Relaxed point defects in Al7Te7Sb3 (R3)

Each is one defect in a periodic cell, named by the atoms that it adds and removes. Nearby atoms may have rearranged, and its site needn't be the most stable one. Unless it was free, the lattice is the bulk crystal's, which may come from another functional.

Te in place of one Al atom (Al27Sb12Te29, charge -4, atomic moments summing to 0.4 μB), relaxed in r2SCAN+rVV10:
68
Lattice="-7.3215 -12.6812 0 -14.643 0 0 0 -8.4541 -11.9753" pbc="T T T"
Te -7.229 -12.601 -11.88
Te -14.686 -16.879 -11.511
Al -14.303 -19.339 -10.717
Al -17.007 -16.085 -10.663
Te -11.647 -19.494 -10.601
Te -18.548 -18.248 -10.577
Al -14.641 -8.407 -10.592
Al -12.425 -15.333 -10.458
Te -13.838 -13.026 -10.5
Al -6.215 -16.94 -10.165
Al -4.214 -9.465 -10.213
Al -11.547 -11.684 -10.074
Te -9.876 -14.373 -9.869
Te -16.386 -10.084 -9.5
Te -12.397 -9.136 -9.484
Te -7.964 -18.773 -9.449
Sb -9.534 -11.558 -8.381
Sb -5.713 -10.733 -8.387
Sb -6.43 -15.005 -8.334
Te -7.964 -6.922 -8.257
Te -16.626 -15.263 -8.165
Te -12.466 -16.22 -8.002
Al -14.774 -17.083 -7.315
Al -5.994 -8.38 -7.2
Al -18.944 -16.005 -7.118
Al -12.825 -10.016 -6.974
Al -16.874 -9.331 -6.97
Al -14.275 -5.996 -6.938
Te -14.223 -12.17 -6.795
Te -3.679 -7.061 -6.804
Te -11.608 -5.977 -6.743
Sb -8.214 -16.376 -6.491
Sb -18.285 -11.536 -6.505
Sb -10.305 -9.784 -6.178
Te -14.682 -8.37 -5.802
Te -7.391 -12.637 -5.511
Al -7.5 -4.345 -4.744
Te -18.899 -15.208 -4.563
Al -6.91 -15.068 -4.569
Te -11.078 -14.018 -4.63
Al -9.775 -11.827 -4.592
Al -5.483 -11.053 -4.642
Te -6.709 -8.693 -4.628
Al -13.363 -12.799 -4.416
Al -4.423 -7.349 -4.248
Al -11.519 -5.197 -4.148
Te -15.163 -14.618 -3.649
Te -5.121 -4.899 -3.633
Te -9.12 -5.852 -3.334
Sb -13.345 -6.305 -2.575
Sb -13.687 -10.894 -2.501
Sb -17.24 -8.121 -2.446
Te -19.618 -11.809 -2.136
Te -9.244 -10.948 -2.085
Te -15.091 -2.463 -2.058
Al -7.373 -12.631 -1.179
Al -11.59 -11.828 -1.191
Al -19.184 -9.372 -1.156
Al -6.879 -1.839 -1.157
Al -5.454 -5.694 -1.096
Al -13.216 -4.143 -1.061
Sb -11.332 -7.464 -0.892
Te -6.814 -7.999 -0.769
Te -4.22 -1.798 -0.799
Sb -15.493 -12.248 -0.684
Te -10.894 -2.882 -0.704
Sb -17.467 -5.87 -0.644
Al -9.723 -5.305 -0.51

Te in place of one Sb atom (Al28Sb11Te29, charge -1), relaxed in r2SCAN+rVV10:
68
Lattice="-7.3215 -12.6812 0 -14.643 0 0 0 -8.4541 -11.9753" pbc="T T T"
Te -7.314 -12.704 -11.847
Te -14.631 -17.068 -11.481
Al -12.874 -15.33 -10.751
Te -11.559 -19.475 -10.652
Al -16.884 -16.07 -10.716
Te -13.998 -12.91 -10.675
Te -18.397 -18.281 -10.586
Al -14.894 -8.61 -10.557
Al -11.726 -11.561 -10.263
Al -6.775 -7.713 -10.29
Al -6.108 -17.091 -10.235
Al -4.224 -9.434 -10.232
Te -12.485 -9.131 -9.576
Te -7.922 -18.874 -9.492
Te -16.554 -10.264 -9.24
Sb -6.395 -10.161 -8.981
Sb -6.371 -15.11 -8.468
Sb -9.848 -12.291 -8.51
Te -12.231 -16.01 -8.237
Te -16.599 -15.103 -8.227
Te -7.805 -6.577 -8.086
Al -14.647 -16.753 -7.329
Al -18.868 -16.048 -7.217
Al -11.743 -13.612 -7.219
Al -6.01 -8.301 -7.177
Al -12.73 -9.966 -7.036
Al -14.185 -6.042 -7.02
Te -14.028 -12.281 -6.798
Al -16.864 -9.279 -6.777
Te -3.642 -7.054 -6.773
Te -11.526 -6.025 -6.822
Sb -10.07 -10.052 -6.692
Sb -8.138 -16.422 -6.583
Te -14.535 -8.393 -5.784
Te -7.123 -12.609 -5.7
Te -17.536 -11.206 -5.182
Al -9.522 -11.815 -4.764
Al -7.307 -4.191 -4.768
Te -18.821 -15.25 -4.662
Al -6.816 -15.06 -4.723
Te -11.022 -14.009 -4.676
Te -6.637 -8.762 -4.611
Al -5.373 -11.067 -4.466
Al -11.477 -5.227 -4.255
Al -13.378 -12.75 -4.228
Al -4.379 -7.367 -4.214
Te -15.146 -14.588 -3.568
Te -9.01 -5.845 -3.571
Te -5.048 -4.901 -3.577
Sb -17.188 -8.155 -2.451
Sb -13.069 -6.438 -2.48
Sb -13.721 -10.803 -2.427
Te -15.144 -2.519 -2.264
Te -9.28 -10.993 -2.228
Te -19.741 -11.904 -1.966
Al -7.535 -12.744 -1.17
Al -11.619 -11.82 -1.201
Al -13.245 -4.1 -1.237
Al -19.116 -9.434 -1.145
Al -5.436 -5.773 -1.055
Al -9.585 -5.067 -1.06
Al -6.905 -1.854 -1.05
Te -6.775 -8.085 -0.802
Te -10.934 -2.768 -0.831
Te -4.223 -1.808 -0.827
Sb -17.438 -5.885 -0.661
Sb -15.472 -12.225 -0.592
Sb -11.004 -7.289 -0.636

Te in place of one Sb atom (Al28Sb11Te29, charge -3), relaxed in r2SCAN+rVV10:
68
Lattice="-7.3215 -12.6812 0 -14.643 0 0 0 -8.4541 -11.9753" pbc="T T T"
Te -7.197 -12.619 -11.844
Te -14.493 -16.856 -11.689
Al -16.895 -16.029 -10.795
Sb -10.075 -15.257 -10.811
Te -11.496 -19.402 -10.699
Al -14.159 -19.289 -10.719
Te -18.359 -18.261 -10.661
Te -14.045 -13.014 -10.72
Al -14.872 -8.601 -10.564
Al -12.666 -15.3 -10.526
Al -6.1 -17.07 -10.261
Al -11.776 -11.687 -10.328
Al -4.223 -9.354 -10.285
Te -12.481 -9.227 -9.615
Te -7.829 -18.893 -9.462
Te -16.587 -10.222 -9.283
Te -6.115 -10.34 -8.849
Sb -9.905 -12.659 -8.727
Sb -6.405 -15.077 -8.516
Te -16.616 -15.169 -8.259
Te -7.848 -6.691 -8.255
Te -12.509 -16.15 -7.965
Al -6.004 -8.321 -7.254
Al -18.928 -16.014 -7.24
Al -11.805 -13.696 -7.218
Al -14.913 -16.923 -7.136
Al -12.684 -10.012 -7.055
Al -14.121 -6.037 -6.955
Te -3.675 -7.075 -6.863
Te -14.067 -12.312 -6.832
Te -11.465 -5.97 -6.824
Sb -10.079 -10.139 -6.747
Al -16.887 -9.346 -6.74
Sb -8.106 -16.434 -6.595
Te -14.506 -8.424 -5.868
Te -7.162 -12.685 -5.651
Al -9.557 -11.817 -4.818
Sb -17.399 -11.021 -4.819
Te -18.793 -15.183 -4.709
Te -11.043 -14.04 -4.672
Te -6.727 -8.798 -4.748
Al -21.449 -15.175 -4.647
Al -7.582 -4.432 -4.559
Al -5.344 -11.114 -4.526
Al -13.424 -12.843 -4.294
Al -4.451 -7.458 -4.321
Al -11.671 -5.171 -4.229
Te -5.176 -5.004 -3.612
Te -15.16 -14.677 -3.519
Te -9.306 -6.011 -3.284
Sb -13.679 -6.152 -2.97
Sb -17.217 -8.391 -2.718
Sb -13.754 -10.857 -2.533
Te -9.311 -10.907 -2.288
Te -0.517 -2.436 -2.211
Te -19.829 -11.897 -1.958
Al -11.609 -11.767 -1.284
Al -13.323 -4.209 -1.328
Al -7.606 -12.669 -1.163
Al -19.124 -9.444 -1.224
Al -5.38 -5.779 -1.042
Al -6.836 -1.821 -1.038
Te -11.004 -2.856 -0.874
Te -6.752 -8.079 -0.829
Al -9.586 -5.112 -0.76
Te -4.167 -1.739 -0.842
Sb -17.414 -5.883 -0.743
Sb -15.452 -12.214 -0.618

Te in place of one Sb atom (Al28Sb11Te29, charge -2, atomic moments summing to 0.4 μB), relaxed in r2SCAN+rVV10:
68
Lattice="-7.3215 -12.6812 0 -14.643 0 0 0 -8.4541 -11.9753" pbc="T T T"
Te -7.196 -12.607 -11.836
Te -14.498 -16.854 -11.672
Al -16.907 -16.027 -10.798
Sb -10.113 -15.22 -10.836
Te -11.494 -19.406 -10.704
Al -14.157 -19.298 -10.719
Te -18.354 -18.268 -10.659
Te -14.079 -12.976 -10.701
Al -14.881 -8.623 -10.566
Al -12.712 -15.27 -10.498
Al -6.092 -17.079 -10.263
Al -11.801 -11.649 -10.323
Al -4.216 -9.359 -10.282
Te -12.481 -9.195 -9.598
Te -7.843 -18.896 -9.488
Te -16.585 -10.226 -9.263
Te -6.116 -10.337 -8.853
Sb -9.935 -12.697 -8.764
Sb -6.413 -15.105 -8.495
Te -16.62 -15.16 -8.265
Te -7.854 -6.7 -8.26
Te -12.519 -16.16 -7.963
Al -5.999 -8.32 -7.258
Al -18.915 -16.017 -7.24
Al -11.827 -13.71 -7.215
Al -14.932 -16.932 -7.147
Al -12.692 -10.013 -7.052
Al -14.115 -6.058 -7.012
Te -3.672 -7.071 -6.86
Te -14.074 -12.308 -6.831
Sb -10.065 -10.172 -6.787
Te -11.46 -5.983 -6.818
Al -16.885 -9.338 -6.724
Sb -8.103 -16.462 -6.567
Te -14.495 -8.407 -5.849
Te -7.158 -12.64 -5.697
Al -9.561 -11.83 -4.819
Sb -17.391 -11.035 -4.817
Te -6.736 -8.787 -4.752
Te -18.801 -15.192 -4.695
Al -6.808 -15.071 -4.704
Te -11.044 -14.045 -4.679
Al -7.584 -4.417 -4.57
Al -5.336 -11.086 -4.529
Al -13.425 -12.841 -4.292
Al -4.46 -7.441 -4.321
Al -11.636 -5.165 -4.248
Te -5.184 -4.994 -3.615
Te -15.166 -14.668 -3.519
Te -9.292 -6.001 -3.265
Sb -13.465 -6.307 -2.773
Sb -17.23 -8.418 -2.731
Sb -13.744 -10.854 -2.533
Te -9.299 -10.941 -2.295
Te -0.533 -2.478 -2.265
Te -19.83 -11.908 -1.974
Al -11.608 -11.781 -1.283
Al -13.334 -4.17 -1.282
Al -7.593 -12.709 -1.17
Al -19.133 -9.453 -1.219
Al -5.381 -5.768 -1.045
Al -6.835 -1.809 -1.037
Te -11.023 -2.817 -0.872
Te -6.752 -8.071 -0.821
Sb -17.412 -5.903 -0.767
Al -9.582 -5.054 -0.769
Te -4.164 -1.751 -0.838
Sb -15.457 -12.201 -0.628

Te in place of one Sb atom (Al56Sb23Te57, charge +1), relaxed in r2SCAN+rVV10:
136
Lattice="0 16.9083 5.9877 14.643 -8.4541 5.9877 14.643 8.4541 -5.9877" pbc="T T T"
Al 14.626 8.456 -4.692
Te 12.931 6.817 -3.502
Te 16.91 7.806 -3.513
Te 14.078 10.75 -3.504
Sb 19.426 4.594 -2.431
Sb 8.923 6.249 -2.424
Sb 15.603 14.494 -2.433
Al 17.506 3.281 -1.165
Al 8.724 8.578 -1.176
Al 17.714 13.495 -1.184
Al 16.483 6.906 -1.005
Al 12.375 7.632 -0.996
Al 15.065 10.816 -1
Te 15.184 4.576 -0.786
Te 11.02 9.925 -0.789
Te 17.729 10.843 -0.78
Sb 10.999 5.391 -0.57
Sb 19.116 6.825 -0.582
Sb 13.817 13.14 -0.574
Te 14.643 8.449 0.209
Te 7.325 4.226 0.379
Te 21.968 4.227 0.387
Te 14.647 16.887 0.358
Al 14.654 -0.004 1.297
Al 7.792 1.801 1.328
Al 22.436 1.793 1.322
Al 4.984 5.035 1.318
Al 19.63 5.038 1.321
Al 9.193 5.844 1.321
Al 23.839 5.848 1.325
Al 7.319 12.675 1.296
Al 21.963 12.681 1.297
Al 15.123 14.45 1.329
Al 12.294 17.719 1.317
Te 10.44 1.66 1.361
Te 25.084 1.663 1.371
Te 3.548 2.805 1.368
Te 18.194 2.802 1.367
Te 7.982 8.204 1.368
Te 22.629 8.208 1.373
Te 17.767 14.332 1.358
Te 10.878 15.477 1.364
Al 16.385 18.529 1.401
Te 15.297 20.91 1.363
Al 10.496 -0.989 1.779
Al 25.124 -0.991 1.771
Al 1.224 4.084 1.765
Al 15.87 4.091 1.767
Al 10.259 9.567 1.76
Al 24.901 9.578 1.76
Al 17.823 11.675 1.772
Al 8.552 16.765 1.769
Al 17.587 22.276 1.796
Te 12.948 -1.637 2.485
Te 16.925 -0.66 2.48
Te 14.08 2.297 2.466
Te 5.586 11.012 2.488
Te 20.269 11.034 2.487
Te 9.583 12.01 2.477
Te 24.241 12.022 2.475
Te 6.757 14.968 2.484
Te 21.4 14.974 2.487
Sb 26.723 8.806 3.549
Sb 19.408 -3.868 3.554
Sb 8.929 -2.196 3.566
Sb 15.591 6.05 3.556
Sb 12.078 8.814 3.556
Sb 1.561 10.511 3.555
Sb 16.248 10.48 3.561
Sb 8.275 18.722 3.557
Sb 22.918 18.732 3.559
Te 6.841 1.737 3.799
Te 21.48 1.722 3.793
Te 24.352 5.042 3.805
Te 9.72 5.05 3.795
Te 5.392 5.895 3.798
Te 20.044 5.9 3.798
Te 14.168 14.41 3.796
Te 17.079 17.74 3.795
Te 12.729 18.571 3.794
Al 7.318 4.233 4.721
Al 21.946 4.214 4.712
Al 14.644 16.901 4.715
Al 17.49 -5.192 4.815
Al 8.72 0.133 4.816
Al 17.715 5.072 4.801
Al 10.166 7.476 4.812
Al 24.809 7.473 4.812
Al 16.05 12.804 4.819
Al 1.35 12.868 4.809
Al 10.394 17.735 4.812
Al 25.034 17.746 4.817
Al 5.124 11.983 4.911
Al 16.49 -1.557 4.982
Al 12.374 -0.815 4.987
Al 15.054 2.364 4.97
Al 9.17 11.113 4.977
Al 23.805 11.133 4.977
Al 19.705 11.864 4.985
Al 7.754 15.061 4.987
Al 22.384 15.05 4.99
Te 15.177 -3.875 5.209
Te 11.019 1.477 5.198
Te 17.726 2.401 5.208
Te 7.853 8.804 5.218
Te 22.507 8.803 5.211
Te 3.67 14.162 5.199
Te 18.343 14.153 5.199
Te 10.41 15.071 5.215
Te 25.048 15.085 5.207
Sb 11.003 -3.06 5.42
Sb 19.117 -1.637 5.407
Sb 13.812 4.682 5.413
Sb 18.323 9.623 5.418
Sb 11.793 11.05 5.405
Sb 26.439 11.04 5.4
Sb 6.497 17.366 5.422
Sb 21.137 17.369 5.416
Te 3.614 9.813 5.477
Te 14.649 0.004 6.187
Te 7.325 12.675 6.215
Te 21.969 12.679 6.195
Te 14.648 8.46 6.365
Al 15.108 6.034 7.292
Al 12.305 9.266 7.308
Al 16.519 10.081 7.309
Te 17.762 5.9 7.356
Te 10.87 7.035 7.352
Te 15.303 12.436 7.36
Al 17.802 3.263 7.726
Al 8.547 8.313 7.77
Al 17.582 13.801 7.753
Te 14.134 5.976 9.765
Te 17.039 9.284 9.786
Te 12.714 10.132 9.784
Al 14.634 8.48 10.706
